Relaxed structures: amorphous SiO2/HfO2 with an oxide layer of 50% B and 50% Sn

Each slab has the added oxide between SiO2 below and HfO2 above. Learned potentials melted, quenched and relaxed it. DFT then relaxed only its middle, for up to 12 steps.

A slab (B4Hf24O110Si24Sn4), relaxed in r2SCAN:
166
Lattice="10.5 0 0 0 10.5 0 0 0 29" pbc="T T F"
O 9.397 2.346 5.261
O 0.727 4.237 5.294
O 8.346 4.826 5.268
O 1.41 1.772 5.73
Si 9.644 3.925 5.662
O 10.32 10.194 5.752
O 3.377 3.662 5.938
O 6.551 6.678 5.874
Si 10.37 1.303 6.047
Si 1.814 3.294 6.141
O 2.364 9.515 6.255
Si 7.235 5.285 6.384
O 6.019 4.172 6.529
O 4.699 8.564 6.48
Si 0.819 9.331 6.706
O 4.219 6.012 6.799
Si 4.443 4.417 6.922
Si 5.361 7.169 6.866
O 0.429 7.787 7.035
O 9.6 4.135 7.249
Si 3.451 9.07 7.384
O 9.992 1.498 7.628
O 1.483 3.366 7.739
O 7.773 5.666 7.894
O 2.749 7.837 8.222
O 0.869 9.965 8.206
O 4.112 3.984 8.447
Si 0.24 4.218 8.368
Si 1.226 7.245 8.383
O 5.928 7.349 8.394
O 4.053 10.207 8.387
O 0.948 5.666 8.479
Si 10.428 0.563 8.882
Si 7.204 6.651 9.054
O 9.082 10.331 9.365
O 5.193 1.8 9.488
O 8.156 7.875 9.503
O 6.507 9.997 9.465
Si 5.053 0.182 9.557
Si 4.226 3.071 9.739
O 0.105 3.665 9.872
O 0.668 7.591 9.921
Si 7.931 9.417 9.981
O 2.743 2.578 10.075
O 0.604 1.213 10.193
O 6.717 5.759 10.278
Si 1.213 2.663 10.574
O 4.793 3.986 10.938
O 4.319 10.284 10.937
Si 5.938 5.001 11.45
Si 0.393 7.007 11.433
O 8.007 9.451 11.605
O 1.339 5.712 11.813
O 7.663 1.539 11.92
O 9.41 6.555 11.918
O 1.409 3.117 12.113
O 7.08 4.146 12.174
O 5.293 6.126 12.423
O 0.82 8.225 12.431
Si 7.633 0.085 12.692
Sn 4.322 0.366 12.759
Si 1.74 4.526 12.853
Si 7.589 2.829 12.953
O 2.532 10.093 13.194
O 6.117 10.292 13.31
O 9.08 3.265 13.448
O 3.234 4.885 13.366
O 3.165 7.523 13.359
Si 1.962 8.606 13.483
Si 4.127 6.231 13.555
Hf 8.839 6.198 13.823
O 3.827 1.711 14.016
O 8.408 0.222 14.097
O 6.625 2.353 14.138
O 0.878 4.334 14.235
O 8.208 7.827 14.628
O 7.484 5.126 14.711
O 0.976 1.512 14.873
O 0.007 6.422 14.922
O 4.855 6.461 14.998
O 1.396 8.865 15.002
Sn 9.995 2.658 15.078
Hf 2.673 0.609 15.3
Hf 6.909 0.78 15.4
B 0.626 5.17 15.402
O 4.058 9.592 15.369
B 7.387 8.037 15.682
O 6.61 9.159 15.735
O 4.368 3.917 15.976
O 8.57 1.772 16.177
O 10.158 4.383 16.206
Hf 6.205 4.875 16.177
O 1.761 5.612 16.189
Hf 4.799 8.121 16.362
Sn 1.033 7.572 16.466
O 6.177 2.707 16.626
O 3.987 1.535 16.687
O 7.06 7.096 16.664
B 4.734 2.764 16.842
O 1.841 0.469 17.249
O 2.905 7.851 17.214
O 6.787 0.527 17.53
Hf 3.182 4.742 17.543
O 5.122 5.965 17.567
O 9.998 6.883 17.566
O 7.559 4.418 17.803
O 1.881 3.151 17.926
O 0.393 9.19 17.861
Hf 7.757 2.294 18.016
B 1.522 9.961 18.101
Hf 9.443 5.059 18.221
O 9.692 2.817 18.309
O 4.399 3.169 18.255
O 5.372 8.709 18.29
Hf 3.148 1.492 18.669
Hf 6.462 7.023 18.853
Si 0.65 3.01 19.038
O 2.743 5.83 18.972
O 7.92 8.778 19.108
O 2.429 9.783 19.097
Sn 9.787 8.066 19.345
O 0.391 4.553 19.449
Hf 3.029 7.729 19.375
Hf 6.479 10.294 19.356
O 8.4 6.355 19.586
O 4.757 0.824 19.711
O 7.855 1.239 19.72
O 1.26 1.685 19.75
O 1.069 7.365 19.828
O 4.825 6.874 19.93
O 2.948 2.77 21.463
O 6.448 2.772 21.464
O 9.942 2.774 21.465
O 2.947 8.022 21.475
O 6.449 8.024 21.477
O 9.94 8.025 21.477
O 2.949 0.243 21.661
O 6.45 0.244 21.664
O 9.949 0.245 21.664
O 2.95 5.496 21.667
O 6.452 5.497 21.669
O 9.95 5.498 21.671
Hf 1.199 1.359 21.946
Hf 4.701 1.358 21.946
Hf 8.199 1.362 21.949
Hf 1.2 6.611 21.96
Hf 4.702 6.61 21.96
Hf 8.199 6.614 21.964
Hf 2.95 4.021 23.049
Hf 6.451 4.021 23.052
Hf 9.95 4.022 23.052
Hf 2.95 9.277 23.055
Hf 6.45 9.276 23.058
Hf 9.948 9.278 23.059
O 1.199 2.728 23.417
O 4.699 2.727 23.418
O 8.198 2.729 23.424
O 1.197 7.982 23.43
O 4.699 7.981 23.432
O 8.197 7.982 23.439
O 1.203 5.169 23.483
O 4.7 5.168 23.482
O 8.201 5.17 23.484
O 1.201 10.424 23.477
O 4.698 10.424 23.478
O 8.2 10.425 23.48

A slab (B4Hf24O110Si24Sn4), relaxed in r2SCAN:
166
Lattice="10.5 0 0 0 10.5 0 0 0 29" pbc="T T F"
O 9.19 0.723 5.249
O 6.332 1.3 5.228
O 3.861 0.31 5.392
O 1.359 10.039 5.475
O 3.289 8.157 5.655
O 3.444 5.372 5.808
Si 7.74 1.018 6.003
Si 2.856 9.693 6.038
Si 10.483 0.13 6.12
Si 4.929 1.329 6.082
O 4.402 2.863 6.162
Si 3.821 6.833 6.434
O 5.456 6.79 6.452
O 7.414 4.981 6.721
O 1.947 3.514 6.807
Si 3.469 4.04 6.757
O 8.003 7.577 6.817
O 7.447 10.14 6.784
O 0.426 1.409 6.99
O 7.867 2.301 6.989
O 9.841 3.925 6.955
O 9.927 9.384 6.993
Si 6.879 6.454 7.146
Si 0.567 2.962 7.382
Si 8.284 3.799 7.417
Si 8.409 9.022 7.422
O 5.157 0.792 7.616
O 3.045 9.826 7.668
O 3.082 6.84 7.913
O 3.98 4.497 8.262
O 5.314 8.679 8.436
Si 4.472 10.071 8.441
O 6.716 6.516 8.765
O 0.556 2.949 9
O 8.104 3.951 9.009
O 8.279 9.181 9.014
Si 3.525 5.844 9.128
Si 5.791 7.6 9.549
O 2.325 1.257 9.897
O 4.591 6.656 10.049
O 4.301 10.222 10.028
Si 1.052 2.148 10.315
O 2.43 5.546 10.275
Si 7.752 4.207 10.544
Si 7.945 9.185 10.59
O 6.511 8.417 10.747
Si 3.618 0.932 10.82
O 4.735 2.096 10.783
O 8.321 5.666 10.89
O 10.389 1.215 10.964
O 7.986 0.215 11.14
O 6.212 4.169 11.078
O 0.295 6.471 11.144
O 8.484 2.945 11.223
O 8.973 8.253 11.402
O 1.596 3.062 11.527
Si 8.937 1.458 11.624
Si 1.782 6.18 11.632
Si 9.295 6.685 11.656
Si 5.322 3.094 11.901
O 3.208 0.639 12.334
O 2.417 7.527 12.332
O 4.012 3.674 12.668
Si 2.388 3.608 12.817
O 1.864 5.137 12.885
O 6.248 2.333 12.999
O 9.211 6.328 13.21
O 8.833 1.575 13.254
O 4.351 6.384 13.608
Si 3.162 7.498 13.783
Si 7.366 1.644 13.943
Sn 2.827 0.102 14.141
O 2.015 2.727 14.141
O 6.939 0.128 14.229
O 3.86 8.907 14.22
O 6.521 5.661 14.416
O 1.034 9.943 14.387
B 5.239 6.085 14.608
Sn 8.048 6.947 14.613
O 8.844 8.927 14.62
O 6.582 8.352 14.718
B 7.551 9.526 14.905
O 2.087 7.247 15.053
O 7.257 2.434 15.4
O 3.701 1.184 15.544
Hf 0.344 8.61 15.682
O 9.638 6.678 15.814
O 4.749 6.371 15.887
Sn 2.438 2.814 16.093
O 9.121 3.883 16.135
B 7.826 3.485 16.178
O 1.689 4.705 16.361
O 7.419 9.862 16.36
Hf 5.63 8.284 16.55
Sn 2.792 6.357 16.836
Hf 5.443 1.429 16.938
O 4.236 3.252 16.947
O 6.975 4.039 17.091
Hf 10.221 5.333 17.079
O 1.467 9.362 17.104
O 9.536 9.032 17.236
O 7.11 7.335 17.302
O 1.146 2.204 17.424
B 8.264 9.425 17.374
O 5.042 10.011 17.446
O 1.006 6.877 17.708
O 4.017 7.726 17.743
O 7.095 1.721 18.105
O 4.216 1.457 18.538
O 3.469 5.279 18.542
O 8.885 5.577 18.606
O 7.69 9.439 18.626
Hf 0.769 8.988 18.925
Hf 7.513 4.032 18.99
Hf 4.029 3.38 19.062
Hf 7.744 7.328 19.249
O 9.913 0.214 19.315
Hf 0.772 1.686 19.316
O 6.29 5.754 19.418
Hf 4.226 10.119 19.445
O 2.062 0.161 19.457
Hf 4.416 6.778 19.517
Hf 7.799 0.721 19.642
O 9.135 2.844 19.732
O 5.752 8.246 19.848
O 2.292 3.045 19.903
O 5.847 3.265 19.899
O 9.534 8.075 19.875
O 2.702 8.255 19.863
O 5.921 0.272 20.14
O 0.667 1.694 21.517
O 4.164 1.695 21.519
O 7.666 1.694 21.518
O 0.668 6.945 21.522
O 4.165 6.944 21.523
O 7.663 6.946 21.522
O 0.665 4.216 21.71
O 4.165 4.217 21.715
O 7.666 4.217 21.713
O 0.665 9.466 21.713
O 4.168 9.469 21.712
O 7.664 9.466 21.716
Hf 2.414 3.098 22.003
Hf 5.915 3.099 22.003
Hf 9.415 3.098 22.003
Hf 2.416 8.349 22.006
Hf 5.914 8.347 22.009
Hf 9.415 8.348 22.007
Hf 0.666 0.433 23.099
Hf 4.167 0.433 23.1
Hf 7.666 0.432 23.101
Hf 0.666 5.682 23.101
Hf 4.165 5.683 23.104
Hf 7.665 5.682 23.102
O 2.414 1.722 23.475
O 5.916 1.717 23.47
O 9.415 1.718 23.471
O 2.413 4.531 23.529
O 5.916 4.527 23.532
O 9.416 4.529 23.53
O 2.415 6.973 23.478
O 5.912 6.968 23.478
O 9.415 6.969 23.476
O 2.417 9.783 23.528
O 5.914 9.777 23.537
O 9.416 9.779 23.533

A slab (B4Hf24O110Si24Sn4), relaxed in r2SCAN:
166
Lattice="10.5 0 0 0 10.5 0 0 0 29" pbc="T T F"
O 3.067 4.83 5.26
O 4.667 7.1 5.328
O 5.625 4.54 5.38
O 2.52 8.545 5.455
O 5.421 1.825 5.64
O 1.335 2.779 5.669
O 0.708 10.421 5.712
Si 4.436 5.567 5.774
O 0.04 7.7 5.789
O 4.965 9.688 5.772
O 9.241 5.176 5.9
O 7.597 3.036 6.139
Si 4.02 8.399 6.064
O 3.071 0.876 6.161
Si 5.995 3.208 6.244
Si 1.106 8.886 6.172
Si 1.522 1.25 6.275
Si 2.011 4.146 6.302
Si 4.64 0.647 6.406
Si 10.241 6.297 6.567
O 1.077 5.396 6.755
Si 8.636 4.002 6.869
O 4.352 5.691 7.394
O 9.753 3.099 7.61
O 2.792 3.655 7.655
O 3.855 8.33 7.694
O 1.115 1.322 7.82
O 5.402 3.393 7.769
O 1.316 8.785 7.799
O 5.012 0.699 7.99
O 7.817 4.798 8.026
O 9.558 6.74 7.987
Si 4.153 4.334 8.253
Si 10.461 2.067 8.628
Si 2.661 8.774 8.716
Si 8.626 5.834 8.955
O 9.532 0.882 9.247
O 3.152 10.125 9.412
Si 4.739 0.038 9.458
O 7.66 7.061 9.507
O 5.805 9.287 9.619
O 0.685 2.866 9.819
O 4.175 4.529 9.868
O 2.518 7.692 9.871
O 9.243 4.901 10.102
Si 6.437 7.882 10.198
O 5.262 6.804 10.254
O 1.168 5.697 10.639
Si 9.644 0.149 10.688
O 10.177 9.081 10.69
O 4.697 1.027 10.772
Si 4.632 5.568 11.052
Si 2.096 6.9 11.176
O 8.137 0.059 11.264
Si 10.293 5.177 11.294
Si 0.869 2.498 11.384
O 0.063 1.104 11.643
O 2.433 2.273 11.724
O 6.92 8.235 11.708
O 3.374 6.218 11.869
O 9.651 6.503 12.019
Si 10.189 8.062 12.006
Si 3.68 1.25 12.056
O 0.155 3.805 12.114
O 5.555 4.98 12.253
O 1.285 7.809 12.261
Si 7.757 9.434 12.361
O 3.052 10.333 12.546
O 9.153 8.831 12.996
O 4.439 1.881 13.345
O 6.902 10.173 13.491
B 2.993 9.803 13.82
Sn 5.183 5.336 14.165
O 3.271 5.002 14.448
O 1.772 9.549 14.391
O 4.18 9.595 14.494
O 5.606 7.056 14.931
O 8.696 0.9 15.008
B 2.322 5.776 15.01
Si 7.38 10.454 14.981
O 5.677 3.718 15.145
O 1.086 5.213 15.191
Hf 4.627 2.113 15.267
O 9.87 2.875 15.413
O 2.567 7.045 15.556
O 9.815 8.253 15.712
O 7.571 9.031 15.724
O 6.214 0.799 15.757
B 8.961 1.971 15.842
O 2.634 2.196 15.793
Sn 4.498 8.324 16.025
Hf 1.224 8.632 16.026
Sn 1.108 3.426 16.06
B 8.588 8.278 16.274
O 2.916 9.453 16.915
O 8.407 1.959 17.118
O 8.37 7.57 17.445
O 4.482 1.554 17.498
O 5.408 9.386 17.549
O 0.906 1.996 17.724
O 4.016 4.455 17.714
O 8.448 4.78 17.73
O 4.334 7.167 17.689
O 0.658 9.925 17.677
O 1.063 4.615 17.763
O 1.008 7.209 17.782
Hf 6.355 0.66 17.92
Hf 2.642 0.807 17.913
O 8.121 10.138 18.066
Hf 2.793 6.005 18.211
Sn 9.768 6.147 18.17
Hf 9.744 0.821 18.314
O 6.423 2.369 19.011
Hf 4.596 3.458 19.264
Hf 7.951 3.725 19.316
Hf 4.705 8.495 19.326
O 2.797 2.32 19.4
Hf 7.949 8.614 19.413
Hf 1.075 8.686 19.413
Hf 1.02 3.389 19.451
O 9.657 2.38 19.572
O 2.789 7.546 19.632
O 6.354 7.527 19.648
O 9.744 7.596 19.623
O 2.679 10.152 19.627
O 9.91 4.9 19.846
O 6.175 10.15 19.787
O 6.233 4.709 19.85
O 2.695 4.852 19.869
O 9.915 10.123 19.906
O 1.031 3.717 21.481
O 4.528 3.715 21.483
O 8.028 3.716 21.481
O 1.03 8.967 21.48
O 4.529 8.965 21.481
O 8.03 8.966 21.478
O 1.031 0.994 21.674
O 4.531 0.993 21.675
O 8.03 0.993 21.674
O 1.031 6.243 21.675
O 4.53 6.242 21.678
O 8.031 6.242 21.674
Hf 2.779 5.129 21.966
Hf 6.28 5.129 21.966
Hf 9.781 5.13 21.965
Hf 2.78 10.38 21.965
Hf 6.279 10.38 21.963
Hf 9.78 10.38 21.963
Hf 1.031 2.465 23.064
Hf 4.53 2.465 23.065
Hf 8.03 2.465 23.064
Hf 1.03 7.716 23.064
Hf 4.531 7.715 23.065
Hf 8.031 7.715 23.062
O 2.777 3.76 23.441
O 6.28 3.761 23.44
O 9.78 3.759 23.437
O 2.778 9.01 23.438
O 6.281 9.011 23.437
O 9.778 9.009 23.435
O 2.781 1.318 23.489
O 6.28 1.319 23.489
O 9.78 1.318 23.488
O 2.78 6.569 23.49
O 6.282 6.57 23.488
O 9.78 6.568 23.489

A slab (B4Hf24O110Si24Sn4), relaxed in r2SCAN:
166
Lattice="10.5 0 0 0 10.5 0 0 0 29" pbc="T T F"
O 4.816 9.271 5.205
O 5.303 1.534 5.331
O 2.946 6.941 5.428
O 7.318 10.379 5.416
O 1.127 8.597 5.519
O 5.71 4.229 5.632
Si 5.718 0.02 5.779
O 1.994 0.681 5.849
O 5.503 6.865 5.913
Si 4.252 7.87 5.921
O 0.053 6.23 5.995
O 7.854 5.862 6.131
Si 1.434 7.113 6.114
O 9.991 10.393 6.122
Si 5.011 2.874 6.213
O 3.381 3.003 6.179
O 0.699 2.908 6.289
Si 1.025 9.971 6.348
Si 8.499 0.38 6.428
O 8.59 2.023 6.406
Si 6.28 5.552 6.42
Si 2.096 2.129 6.605
Si 9.253 5.872 6.963
Si 9.8 2.844 7.136
O 5.594 0.103 7.402
O 3.852 8.416 7.388
O 9.397 4.352 7.502
O 1.685 7.072 7.734
O 5.571 2.79 7.758
O 1.512 9.627 7.878
O 8.112 10.235 7.871
O 6.005 5.307 8.021
O 2.183 1.842 8.209
O 9.069 6.907 8.227
Si 2.499 8.381 8.269
O 10.091 1.973 8.472
Si 6.66 10.375 8.584
Si 5.738 3.947 8.897
O 6.314 8.926 9.202
Si 0.956 1.632 9.313
O 4.353 3.981 9.725
O 6.658 0.978 9.769
Si 8.993 7.208 9.796
O 2.704 8.316 9.842
O 6.958 3.934 9.978
O 0.648 0.261 10.127
O 7.438 7.106 10.217
B 6.476 8.05 10.215
O 9.63 8.634 10.213
O 1.28 2.67 10.502
O 9.729 6.033 10.601
O 3.772 6.194 10.925
Si 10.066 9.965 11.048
Si 4.119 4.651 11.182
Si 2.794 7.442 11.193
O 8.742 0.384 11.256
Si 7.242 0.958 11.296
O 5.701 8.151 11.339
Si 6.918 3.933 11.616
O 1.385 6.856 11.715
O 7.221 2.398 11.998
Si 1.519 3.265 11.964
O 2.98 3.916 12.015
Si 0.084 5.965 11.956
O 5.455 4.46 12.059
O 6.239 0.059 12.203
O 0.423 4.416 12.203
O 3.305 8.395 12.357
O 7.904 4.858 12.471
O 0.205 9.591 12.483
Si 6.265 8.995 12.579
O 7.78 8.573 12.984
O 1.355 2.333 13.273
O 9.784 6.333 13.332
Si 8.614 5.295 13.863
O 5.516 8.632 14.011
Hf 3.413 8.403 14.279
Sn 0.49 9.727 14.408
O 2.523 10.282 14.391
O 9.127 3.951 14.614
O 1.386 7.87 14.702
O 10.042 1.101 14.808
Sn 0.372 3.027 14.831
O 7.67 6.195 14.868
Sn 7.517 8.165 14.893
O 3.603 6.568 15.208
O 9.166 9.154 15.411
O 1.075 4.784 15.522
O 7.137 0.658 15.716
O 4.829 1.251 16.028
B 6.162 1.558 16.158
Hf 1.514 6.487 16.163
Hf 3.094 0.32 16.263
O 3.823 8.915 16.33
Sn 8.98 0.478 16.384
O 1.471 2.227 16.443
O 1.003 9.91 16.433
O 6.472 8.234 16.633
O 6.593 2.729 16.739
Hf 4.661 6.914 16.863
O 9.84 2.057 17.592
B 0.735 2.314 17.616
O 2.948 6.267 17.672
O 0.276 7.228 17.75
O 8.962 4.924 17.771
B 6.05 8.963 17.784
O 5.921 5.575 17.857
Hf 7.282 4.002 18.092
O 6.215 10.241 18.082
O 2.548 0.177 18.198
O 9.384 10.132 18.171
Hf 0.885 9.363 18.378
O 5.262 8.09 18.572
O 1.275 2.545 18.838
Hf 9.448 6.223 19.149
O 4.496 2.383 19.227
O 7.627 2.386 19.281
O 7.965 7.511 19.295
O 2.044 8.24 19.509
Hf 5.961 1.028 19.633
Hf 9.289 1.117 19.617
Hf 2.836 1.46 19.689
Hf 2.437 6.389 19.676
Hf 6.214 6.601 19.703
O 7.598 5.084 20.019
O 0.616 0.113 20.061
O 0.702 5.457 20.067
O 4.29 5.694 20.143
O 4.281 0.042 20.223
O 7.763 0.05 20.226
O 2.504 1.272 21.77
O 5.999 1.268 21.772
O 9.504 1.268 21.776
O 2.506 6.522 21.778
O 6.001 6.518 21.781
O 9.501 6.518 21.78
O 2.498 3.995 21.973
O 6 3.994 21.972
O 9.504 3.991 21.971
O 2.5 9.246 21.976
O 6.002 9.241 21.971
O 9.501 9.242 21.967
Hf 0.751 5.106 22.265
Hf 4.25 5.108 22.265
Hf 7.753 5.108 22.263
Hf 0.75 10.358 22.257
Hf 4.253 10.356 22.258
Hf 7.751 10.357 22.257
Hf 2.501 2.519 23.358
Hf 5.999 2.521 23.355
Hf 9.502 2.522 23.358
Hf 2.501 7.772 23.362
Hf 6.002 7.77 23.362
Hf 9.502 7.774 23.36
O 0.759 1.226 23.73
O 4.253 1.226 23.73
O 7.744 1.229 23.728
O 0.757 6.479 23.734
O 4.252 6.475 23.74
O 7.753 6.478 23.736
O 0.749 3.666 23.791
O 4.247 3.666 23.786
O 7.753 3.668 23.783
O 0.747 8.919 23.785
O 4.253 8.916 23.784
O 7.752 8.919 23.784

A slab (B4Hf24O110Si24Sn4), relaxed in r2SCAN:
166
Lattice="10.5 0 0 0 10.5 0 0 0 29" pbc="T T F"
O 3.835 1.949 5.229
O 5.42 7.312 5.227
O 4.566 9.791 5.311
O 7.179 9.641 5.389
O 4.214 4.76 5.476
O 2.009 0.063 5.662
O 0.617 8.298 5.719
O 9.753 10.49 5.72
O 2.869 7.014 5.766
Si 5.799 8.831 5.793
Si 3.579 0.453 5.872
O 0.619 5.64 5.855
Si 4.319 6.324 5.971
O 7.817 1.751 6.078
Si 3.627 3.347 6.074
Si 8.202 0.136 6.201
Si 0.658 9.84 6.217
O 2.006 3.444 6.252
Si 1.352 7.005 6.315
O 9.778 3.491 6.362
Si 0.667 4.243 6.685
Si 8.435 2.931 7.062
O 3.978 0.544 7.45
O 5.976 8.555 7.386
O 4.425 3.103 7.47
O 7.401 4.099 7.585
O 4.625 6.351 7.574
O 0.725 9.852 7.826
O 8.092 10.269 7.795
O 1.272 7.04 7.948
Si 4.677 1.736 8.309
O 0.771 4.534 8.283
O 8.822 2.155 8.429
Si 5.634 7.336 8.399
O 6.238 1.427 8.633
Si 7.788 0.97 8.844
O 6.863 6.361 8.849
Si 7.029 4.745 9.062
Si 1.159 5.889 9.092
Si 1.149 9.7 9.352
O 2.522 8.874 9.617
O 3.884 1.817 9.691
O 5.031 8.072 9.702
O 5.683 4.184 9.828
O 1.47 0.673 9.929
O 2.561 5.772 9.895
O 8.215 4.359 10.118
O 0.016 6.224 10.187
O 10.382 9.14 10.233
O 8.109 0.695 10.376
Si 3.828 8.716 10.574
Si 4.059 1.331 11.213
O 4.29 10.183 11.205
Si 5.348 4.012 11.44
Si 1.327 0.922 11.521
Si 2.931 6.017 11.474
O 10.468 1.78 11.627
Si 8.946 1.204 11.667
Si 8.181 4.146 11.743
O 3.463 7.559 11.671
O 5.132 2.413 11.805
O 4.06 4.912 11.838
Si 10.496 6.179 11.819
Si 10.246 9.19 11.874
O 2.679 1.613 12.044
O 8.208 2.551 12.202
O 6.677 4.56 12.221
O 9.391 5.081 12.302
O 1.521 5.825 12.284
O 1.127 9.985 12.3
O 10.101 7.67 12.382
O 9.077 10.233 12.413
O 9.435 3.354 14.715
O 8.434 6.512 14.801
O 3.442 6.181 14.883
O 4.995 4.294 15.078
O 8.884 8.809 15.212
B 2.036 1.29 15.314
O 6.122 1.668 15.294
O 3.125 1.919 15.283
O 0.924 0.697 15.362
B 8.159 7.692 15.386
Sn 7.949 2.376 15.47
B 4.008 5.134 15.485
O 0.72 5.433 15.512
Sn 9.342 5.087 15.814
Sn 5.531 9.185 16.025
O 0.939 8.275 16.146
Hf 4.785 2.756 16.298
Hf 2.014 6.643 16.273
O 7.06 7.757 16.295
O 8.588 0.795 16.447
Hf 10.204 9.791 16.377
O 7.634 4.114 16.45
O 3.458 4.747 16.765
O 3.86 8.065 16.756
O 3.329 10.318 17.189
B 3.465 9.03 17.668
O 9.192 5.852 17.79
O 3.619 2.429 18.003
O 6.167 2.571 17.967
O 6.198 9.637 18.005
O 8.888 9.399 18.065
O 0.794 10.128 18.115
O 1.513 5.983 18.193
O 1.138 2.559 18.325
O 8.759 2.527 18.38
O 6.575 6.009 18.369
Hf 7.813 0.75 18.475
Hf 7.513 7.723 18.521
Sn 2.34 0.875 18.645
Hf 2.471 4.184 18.561
Hf 7.66 4.331 18.567
O 3.496 8.789 19
Hf 10.484 6.082 19.644
Hf 5.04 2.613 19.747
Hf 10.209 2.58 19.808
O 9.093 7.618 19.787
Hf 10.3 9.421 19.777
Hf 5.104 9.652 19.844
O 3.86 4.179 19.881
O 9.205 4.428 19.939
O 9.142 0.669 19.959
O 3.895 0.835 19.954
O 6.449 0.789 20.119
O 6.563 3.948 20.227
O 1.16 4.303 20.211
O 1.046 7.83 20.247
O 6.443 8.12 20.162
O 1.145 0.793 20.296
O 10.486 2.538 21.889
O 5.231 2.553 21.888
O 5.235 6.043 21.888
O 10.49 6.04 21.89
O 5.233 9.541 21.881
O 10.483 9.546 21.883
O 2.51 2.547 22.087
O 7.76 2.547 22.082
O 2.513 6.045 22.084
O 7.765 6.041 22.077
O 2.51 9.546 22.076
O 7.757 9.543 22.087
Hf 1.395 0.795 22.369
Hf 6.647 0.795 22.369
Hf 1.397 4.295 22.375
Hf 6.644 4.296 22.372
Hf 1.397 7.796 22.367
Hf 6.646 7.79 22.369
Hf 3.981 2.547 23.474
Hf 9.231 2.542 23.471
Hf 3.982 6.046 23.473
Hf 9.23 6.041 23.47
Hf 3.981 9.545 23.464
Hf 9.233 9.542 23.468
O 0.024 0.79 23.843
O 5.273 0.797 23.836
O 0.024 4.291 23.845
O 5.275 4.298 23.847
O 0.024 7.797 23.837
O 5.275 7.796 23.84
O 2.834 0.794 23.895
O 8.084 0.796 23.896
O 2.833 4.298 23.904
O 8.083 4.295 23.899
O 2.834 7.799 23.894
O 8.084 7.788 23.896
